Relaxed structures from a DFT study of Sb substituting for Si at the Σ9 (221)[1-10] symmetric tilt grain boundary in fluorite CoSi2

They can include metastable forms and reference structures, such as a clean host or a free molecule. Learned potentials proposed many of the starting structures, and made any amorphous part.

A slab (Co84SbSi167), relaxed in r2SCAN with the first 42 atoms held:
252
Lattice="11.276 0 0 0 11.276 0 0 0 37.57" pbc="T T F"
Si 0.838 6.887 16.794
Si 4.597 6.887 16.794
Si 8.356 6.887 16.794
Si 2.748 1.218 16.913
Si 6.507 1.218 16.913
Si 10.266 1.218 16.913
Co 0.875 2.453 17.428
Co 4.633 2.453 17.428
Co 8.392 2.453 17.428
Si 2.754 3.601 17.701
Si 6.513 3.601 17.701
Si 10.271 3.601 17.701
Si 0.875 9.292 17.97
Si 4.634 9.292 17.97
Si 8.392 9.292 17.97
Co 2.731 10.625 18.199
Co 6.49 10.625 18.199
Co 10.249 10.625 18.199
Si 0.838 0.519 18.541
Si 4.596 0.519 18.541
Si 8.355 0.519 18.541
Si 1.045 6.157 19.025
Si 4.804 6.157 19.025
Si 8.562 6.157 19.025
Co 2.91 4.987 19.367
Co 6.669 4.987 19.367
Co 10.427 4.987 19.367
Si 1.008 3.654 19.596
Si 4.766 3.654 19.596
Si 8.525 3.654 19.596
Si 2.888 9.239 19.865
Si 6.646 9.239 19.865
Si 10.405 9.239 19.865
Co 1.008 8.091 20.138
Co 4.767 8.091 20.138
Co 8.525 8.091 20.138
Si 2.893 6.856 20.653
Si 6.652 6.856 20.653
Si 10.41 6.856 20.653
Si 1.044 1.249 20.772
Si 4.803 1.249 20.772
Si 8.562 1.249 20.772
Si 2.747 5.023 6.491
Si 6.506 5.023 6.49
Si 10.264 5.023 6.49
Co 0.867 6.327 6.803
Co 4.626 6.327 6.803
Co 8.384 6.327 6.803
Si 2.747 7.514 7.315
Si 6.506 7.514 7.316
Si 10.264 7.514 7.316
Si 0.867 1.931 7.373
Si 4.626 1.931 7.374
Si 8.384 1.931 7.373
Co 2.746 3.149 7.701
Co 6.504 3.149 7.701
Co 10.263 3.149 7.701
Si 0.866 4.425 8.098
Si 4.625 4.425 8.098
Si 8.384 4.425 8.098
Si 2.746 10.045 8.156
Si 6.504 10.045 8.156
Si 10.263 10.045 8.156
Co 0.866 11.248 8.526
Co 4.624 11.248 8.527
Co 8.383 11.248 8.526
Si 2.745 1.25 8.993
Si 6.504 1.25 8.993
Si 10.263 1.25 8.993
Si 0.868 6.908 9.006
Si 4.627 6.908 9.006
Si 8.386 6.908 9.006
Co 2.747 8.147 9.487
Co 6.506 8.147 9.487
Co 10.265 8.147 9.487
Si 2.745 3.777 9.894
Si 6.504 3.777 9.894
Si 10.262 3.777 9.894
Si 0.867 9.398 9.897
Si 4.625 9.398 9.897
Si 8.384 9.398 9.897
Co 0.865 5.031 10.329
Co 4.624 5.031 10.329
Co 8.383 5.031 10.329
Si 0.863 0.619 10.74
Si 4.622 0.62 10.74
Si 8.381 0.62 10.74
Si 2.743 6.264 10.802
Si 6.502 6.264 10.802
Si 10.261 6.264 10.802
Co 2.741 1.88 11.198
Co 6.5 1.88 11.198
Co 10.259 1.88 11.198
Si 0.861 3.137 11.652
Si 4.62 3.137 11.652
Si 8.378 3.137 11.652
Si 2.74 8.769 11.697
Si 6.499 8.769 11.697
Si 10.258 8.769 11.697
Co 0.861 10.028 12.105
Co 4.62 10.028 12.105
Co 8.379 10.028 12.105
Si 2.74 0.001 12.517
Si 6.499 0.001 12.517
Si 10.258 0.001 12.517
Si 0.86 5.641 12.553
Si 4.619 5.641 12.553
Si 8.377 5.641 12.553
Co 2.738 6.886 13.025
Co 6.497 6.886 13.025
Co 10.255 6.886 13.025
Si 2.738 2.519 13.41
Si 6.497 2.519 13.41
Si 10.255 2.519 13.41
Si 0.857 8.155 13.439
Si 4.616 8.155 13.439
Si 8.374 8.155 13.439
Co 0.856 3.772 13.886
Co 4.615 3.772 13.886
Co 8.374 3.772 13.886
Si 0.859 10.637 14.316
Si 4.617 10.637 14.316
Si 8.376 10.637 14.316
Si 2.734 5.017 14.365
Si 6.492 5.017 14.365
Si 10.251 5.017 14.365
Co 2.738 0.627 14.717
Co 6.497 0.627 14.717
Co 10.255 0.627 14.717
Si 0.858 1.861 15.167
Si 4.617 1.861 15.167
Si 8.375 1.861 15.167
Si 2.726 7.503 15.214
Si 6.485 7.503 15.214
Si 10.244 7.503 15.214
Co 0.852 8.762 15.686
Co 4.61 8.763 15.686
Co 8.369 8.762 15.686
Si 2.732 10.015 16.049
Si 6.491 10.016 16.049
Si 10.25 10.016 16.049
Si 0.854 4.339 16.06
Si 4.613 4.34 16.06
Si 8.372 4.34 16.06
Co 2.722 5.629 16.668
Co 6.481 5.629 16.668
Co 10.239 5.629 16.669
Co 2.921 11.267 20.904
Co 6.681 11.267 20.896
Co 10.438 11.266 20.897
Si 2.91 4.377 21.517
Si 6.667 4.377 21.517
Si 10.428 4.378 21.517
Si 1.032 9.977 21.508
Si 4.789 9.977 21.508
Si 8.549 9.976 21.506
Co 1.034 3.125 21.881
Co 4.791 3.124 21.881
Co 8.551 3.125 21.879
Si 6.676 1.864 22.348
Si 10.436 1.864 22.349
Si 2.918 1.864 22.359
Si 1.027 7.5 22.398
Si 4.786 7.499 22.398
Si 8.544 7.497 22.399
Co 2.908 6.266 22.847
Co 6.665 6.264 22.848
Co 10.426 6.265 22.849
Si 4.787 4.999 23.25
Si 8.547 4.999 23.248
Si 2.914 10.66 23.209
Si 6.673 10.65 23.198
Si 10.431 10.651 23.199
Si 1.032 4.999 23.251
Co 1.036 9.41 23.683
Co 4.793 9.409 23.683
Co 8.553 9.406 23.68
Si 1.038 2.516 24.129
Si 4.796 2.515 24.129
Si 8.555 2.513 24.124
Si 2.914 8.157 24.158
Si 6.672 8.155 24.159
Si 10.432 8.155 24.159
Co 6.675 1.243 24.532
Co 10.434 1.244 24.533
Co 2.917 1.255 24.556
Si 1.04 0.005 25.015
Si 4.793 0.005 25.015
Si 8.555 -0.001 25.011
Si 2.916 5.633 25.043
Si 6.677 5.636 25.046
Si 10.431 5.637 25.047
Co 1.036 4.391 25.461
Co 4.798 4.391 25.46
Co 8.555 4.388 25.459
Si 2.918 3.139 25.894
Si 6.675 3.126 25.861
Si 10.438 3.127 25.863
Si 1.038 8.774 25.918
Si 4.797 8.773 25.917
Si 8.556 8.766 25.912
Co 2.918 7.508 26.366
Co 6.677 7.51 26.371
Co 10.437 7.511 26.372
Si 6.678 0.613 26.752
Si 10.439 0.613 26.754
Si 2.921 0.664 26.794
Si 1.038 6.251 26.831
Si 4.8 6.251 26.829
Si 8.557 6.251 26.827
Co 1.053 10.673 27.238
Co 4.791 10.672 27.237
Co 8.559 10.659 27.234
Si 1.023 3.747 27.665
Si 4.823 3.746 27.663
Si 8.561 3.749 27.664
Si 2.922 9.416 27.669
Si 6.675 9.41 27.666
Si 10.446 9.412 27.667
Co 6.694 2.487 28.055
Co 10.431 2.487 28.057
Co 2.924 2.553 28.118
Si 1.038 1.272 28.566
Si 4.81 1.272 28.566
Si 8.562 1.255 28.573
Si 2.922 6.9 28.556
Si 6.677 6.865 28.573
Si 10.442 6.866 28.573
Co 4.811 5.6 29.048
Co 8.559 5.598 29.047
Co 1.031 5.601 29.051
Si 6.695 4.365 29.406
Si 10.424 4.365 29.408
Si 1.038 10.056 29.463
Si 4.807 10.055 29.462
Si 8.56 10.058 29.465
Co 2.922 8.786 29.861
Co 6.689 8.769 29.855
Co 10.431 8.771 29.855
Sb 2.921 4.378 30.132
Si 6.694 1.886 30.245
Si 10.429 1.885 30.247
Si 1.04 7.592 30.164
Si 4.804 7.591 30.164
Si 8.561 7.564 30.184
Si 2.924 1.747 30.255
Co 1.015 0.643 30.763
Co 4.832 0.643 30.763
Co 8.56 0.674 30.781
Si 2.924 10.641 31.115
Si 6.7 10.632 31.082
Si 10.422 10.634 31.082

A slab (Co84SbSi167), relaxed in r2SCAN with the first 42 atoms held:
252
Lattice="11.276 0 0 0 11.276 0 0 0 37.57" pbc="T T F"
Si 0.838 6.887 16.794
Si 4.597 6.887 16.794
Si 8.356 6.887 16.794
Si 2.748 1.218 16.913
Si 6.507 1.218 16.913
Si 10.266 1.218 16.913
Co 0.875 2.453 17.428
Co 4.633 2.453 17.428
Co 8.392 2.453 17.428
Si 2.754 3.601 17.701
Si 6.513 3.601 17.701
Si 10.271 3.601 17.701
Si 0.875 9.292 17.97
Si 4.634 9.292 17.97
Si 8.392 9.292 17.97
Co 2.731 10.625 18.199
Co 6.49 10.625 18.199
Co 10.249 10.625 18.199
Si 0.838 0.519 18.541
Si 4.596 0.519 18.541
Si 8.355 0.519 18.541
Si 1.045 6.157 19.025
Si 4.804 6.157 19.025
Si 8.562 6.157 19.025
Co 2.91 4.987 19.367
Co 6.669 4.987 19.367
Co 10.427 4.987 19.367
Si 1.008 3.654 19.596
Si 4.766 3.654 19.596
Si 8.525 3.654 19.596
Si 2.888 9.239 19.865
Si 6.646 9.239 19.865
Si 10.405 9.239 19.865
Co 1.008 8.091 20.138
Co 4.767 8.091 20.138
Co 8.525 8.091 20.138
Si 2.893 6.856 20.653
Si 6.652 6.856 20.653
Si 10.41 6.856 20.653
Si 1.044 1.249 20.772
Si 4.803 1.249 20.772
Si 8.562 1.249 20.772
Si 2.747 5.025 6.49
Si 6.506 5.025 6.49
Si 10.264 5.025 6.49
Co 0.867 6.329 6.802
Co 4.626 6.329 6.802
Co 8.384 6.33 6.802
Si 2.747 7.516 7.316
Si 6.505 7.516 7.316
Si 10.264 7.516 7.316
Si 0.867 1.933 7.372
Si 4.625 1.933 7.373
Si 8.384 1.933 7.372
Co 2.745 3.151 7.7
Co 6.504 3.151 7.701
Co 10.263 3.151 7.7
Si 0.866 4.427 8.097
Si 4.625 4.427 8.097
Si 8.383 4.427 8.097
Si 2.745 10.047 8.156
Si 6.504 10.047 8.155
Si 10.263 10.047 8.155
Co 0.866 11.25 8.526
Co 4.624 11.25 8.526
Co 8.383 11.25 8.526
Si 2.745 1.252 8.993
Si 6.504 1.252 8.993
Si 10.262 1.252 8.993
Si 0.868 6.91 9.006
Si 4.627 6.91 9.006
Si 8.385 6.91 9.006
Co 2.747 8.149 9.486
Co 6.506 8.149 9.487
Co 10.264 8.149 9.486
Si 2.745 3.779 9.893
Si 6.504 3.779 9.893
Si 10.262 3.779 9.893
Si 0.866 9.4 9.897
Si 4.625 9.4 9.897
Si 8.384 9.4 9.897
Co 0.865 5.033 10.329
Co 4.624 5.033 10.329
Co 8.382 5.033 10.329
Si 0.863 0.622 10.74
Si 4.622 0.622 10.74
Si 8.38 0.621 10.74
Si 2.743 6.266 10.802
Si 6.502 6.266 10.802
Si 10.26 6.266 10.802
Co 2.741 1.882 11.197
Co 6.5 1.882 11.198
Co 10.259 1.882 11.197
Si 0.861 3.139 11.652
Si 4.62 3.139 11.652
Si 8.378 3.139 11.652
Si 2.74 8.771 11.697
Si 6.499 8.771 11.697
Si 10.257 8.771 11.697
Co 0.861 10.03 12.104
Co 4.62 10.03 12.105
Co 8.379 10.03 12.105
Si 2.74 0.003 12.517
Si 6.499 0.003 12.517
Si 10.258 0.003 12.517
Si 0.86 5.642 12.553
Si 4.618 5.642 12.553
Si 8.377 5.642 12.553
Co 2.738 6.888 13.025
Co 6.497 6.888 13.025
Co 10.255 6.888 13.025
Si 2.738 2.52 13.41
Si 6.496 2.52 13.41
Si 10.255 2.52 13.41
Si 0.857 8.156 13.439
Si 4.616 8.156 13.439
Si 8.374 8.156 13.439
Co 0.856 3.773 13.886
Co 4.615 3.773 13.886
Co 8.374 3.773 13.886
Si 0.859 10.638 14.316
Si 4.617 10.638 14.316
Si 8.376 10.638 14.316
Si 2.734 5.018 14.365
Si 6.492 5.018 14.365
Si 10.251 5.018 14.365
Co 2.738 0.628 14.717
Co 6.496 0.628 14.717
Co 10.255 0.628 14.717
Si 0.858 1.862 15.166
Si 4.616 1.862 15.167
Si 8.375 1.862 15.167
Si 2.726 7.504 15.214
Si 6.485 7.504 15.214
Si 10.244 7.504 15.214
Co 0.851 8.763 15.686
Co 4.61 8.763 15.686
Co 8.369 8.763 15.686
Si 2.732 10.017 16.049
Si 6.491 10.016 16.049
Si 10.25 10.017 16.049
Si 0.854 4.34 16.06
Si 4.613 4.34 16.06
Si 8.371 4.34 16.06
Co 2.722 5.629 16.667
Co 6.481 5.629 16.667
Co 10.239 5.629 16.667
Co 2.923 11.271 20.892
Co 6.68 11.267 20.899
Co 10.438 11.27 20.893
Si 2.909 4.379 21.519
Si 6.668 4.377 21.517
Si 10.427 4.379 21.519
Si 1.031 9.98 21.505
Si 4.789 9.977 21.508
Si 8.55 9.977 21.508
Co 1.033 3.125 21.88
Co 4.791 3.125 21.88
Co 8.551 3.125 21.881
Si 2.917 1.864 22.354
Si 6.676 1.865 22.351
Si 10.436 1.864 22.354
Si 1.027 7.503 22.4
Si 4.784 7.5 22.4
Si 8.545 7.5 22.4
Co 6.666 6.265 22.845
Co 2.906 6.268 22.851
Co 10.425 6.268 22.851
Si 4.787 5.002 23.25
Si 8.547 5.001 23.249
Si 2.911 10.655 23.198
Si 6.672 10.652 23.202
Si 10.433 10.655 23.199
Si 1.029 5.001 23.253
Co 1.035 9.413 23.674
Co 4.791 9.409 23.682
Co 8.556 9.408 23.683
Si 1.037 2.518 24.128
Si 4.794 2.517 24.128
Si 8.557 2.518 24.128
Si 2.91 8.156 24.171
Si 6.673 8.156 24.156
Si 10.437 8.156 24.171
Co 2.914 1.247 24.544
Co 6.676 1.248 24.537
Co 10.437 1.247 24.544
Si 4.796 0.001 25.017
Si 8.555 0.001 25.017
Si 6.675 5.643 25.044
Si 1.038 11.27 25.029
Si 2.911 5.649 25.055
Si 10.439 5.649 25.054
Co 1.038 4.391 25.462
Co 4.793 4.397 25.461
Co 8.559 4.397 25.461
Si 2.917 3.132 25.869
Si 6.677 3.137 25.853
Si 10.437 3.131 25.869
Si 1.038 8.784 25.899
Si 4.793 8.775 25.917
Si 8.56 8.775 25.917
Co 2.911 7.524 26.389
Co 6.677 7.517 26.367
Co 10.444 7.524 26.389
Si 2.919 0.614 26.763
Si 6.679 0.619 26.757
Si 10.44 0.614 26.763
Si 1.04 6.253 26.842
Si 4.795 6.263 26.826
Si 8.561 6.263 26.826
Co 4.802 10.665 27.242
Co 8.559 10.665 27.242
Co 1.042 10.655 27.256
Si 1.043 3.757 27.664
Si 4.802 3.758 27.662
Si 8.56 3.758 27.662
Si 2.925 9.411 27.706
Si 6.681 9.411 27.672
Si 10.437 9.41 27.705
Co 2.922 2.498 28.079
Co 6.682 2.509 28.052
Co 10.442 2.498 28.079
Si 1.045 1.265 28.566
Si 4.81 1.271 28.555
Si 8.556 1.271 28.556
Si 2.92 6.896 28.585
Si 6.681 6.891 28.571
Si 10.441 6.896 28.585
Co 1.042 5.577 29.047
Co 4.802 5.612 29.04
Co 8.559 5.612 29.039
Si 2.94 4.397 29.37
Si 6.682 4.399 29.408
Si 10.422 4.398 29.37
Si 1.043 10.07 29.484
Si 4.806 10.073 29.471
Si 8.556 10.073 29.472
Co 2.947 8.806 29.91
Co 6.681 8.796 29.87
Co 10.415 8.806 29.909
Si 6.683 1.926 30.239
Si 4.823 7.57 30.175
Si 8.541 7.571 30.174
Si 2.933 1.882 30.258
Si 10.431 1.881 30.257
Co 1.044 0.7 30.77
Co 4.825 0.709 30.764
Co 8.539 0.709 30.765
Sb 1.044 7.418 30.763
Si 2.936 10.715 31.068
Si 6.682 10.665 31.076
Si 10.428 10.715 31.069
